Relaxed crystal structures

Hf3MnCo8 (R3m), relaxed in r2SCAN:
{"group": "R3m", "cell": {"a": 4.821, "c": 23.677}, "sites": [["Hf", "3a", 0, 0, 0], ["Hf", "3a", 0, 0, 0.1276], ["Hf", "3a", 0, 0, 0.5095], ["Mn", "3a", 0, 0, 0.6308], ["Co", "3a", 0, 0, 0.3162], ["Co", "3a", 0, 0, 0.8162], ["Co", "9b", 0.1669, 0.8331, 0.3995], ["Co", "9b", 0.1667, 0.8333, 0.9001]]}

MnCo2In2 (Immm), relaxed in r2SCAN:
{"group": "Immm", "cell": {"a": 4.093, "b": 5.212, "c": 7.447}, "sites": [["In", "4i", 0, 0, 0.2989], ["Mn", "2b", 0, 0.5, 0.5], ["Co", "4g", 0, 0.2796, 0]]}

Na2MnCo2 (Immm), relaxed in r2SCAN:
{"group": "Immm", "cell": {"a": 4.374, "b": 4.537, "c": 9.966}, "sites": [["Na", "4i", 0, 0, 0.2883], ["Mn", "2b", 0, 0.5, 0.5], ["Co", "4g", 0, 0.2513, 0]]}

MnFe2Co (I4/mmm), relaxed in r2SCAN:
{"group": "I4/mmm", "cell": {"a": 3.59, "c": 7.286}, "sites": [["Mn", "2a", 0, 0, 0], ["Fe", "4d", 0, 0.5, 0.25], ["Co", "2b", 0, 0, 0.5]]}

MnFe2Co (F-43m), relaxed in r2SCAN:
{"group": "F-43m", "cell": {"a": 5.767}, "sites": [["Mn", "4a", 0, 0, 0], ["Fe", "4b", 0.5, 0.5, 0.5], ["Fe", "4c", 0.25, 0.25, 0.25], ["Co", "4d", 0.75, 0.75, 0.75]]}

VWMnCo9 (R3m), relaxed in r2SCAN:
{"group": "R3m", "cell": {"a": 5.036, "c": 18.652}, "sites": [["V", "3a", 0, 0, 0], ["W", "3a", 0, 0, 0.2149], ["Mn", "3a", 0, 0, 0.7759], ["Co", "9b", 0.1639, 0.8361, 0.5555], ["Co", "9b", 0.1664, 0.8336, 0.3289], ["Co", "9b", 0.1718, 0.8282, 0.1067]]}

MnCo3Ga4 (Cm), relaxed in r2SCAN:
{"group": "Cm", "cell": {"a": 9.34, "b": 3.095, "c": 7.913, "beta": 116.45}, "sites": [["Mn", "2a", 0, 0, 0], ["Co", "2a", 0.0032, 0, 0.5026], ["Co", "2a", 0.7344, 0, 0.1118], ["Co", "2a", 0.737, 0, 0.6133], ["Ga", "2a", 0.2423, 0, 0.8655], ["Ga", "2a", 0.2536, 0, 0.3723], ["Ga", "2a", 0.4769, 0, 0.7295], ["Ga", "2a", 0.4807, 0, 0.2505]]}
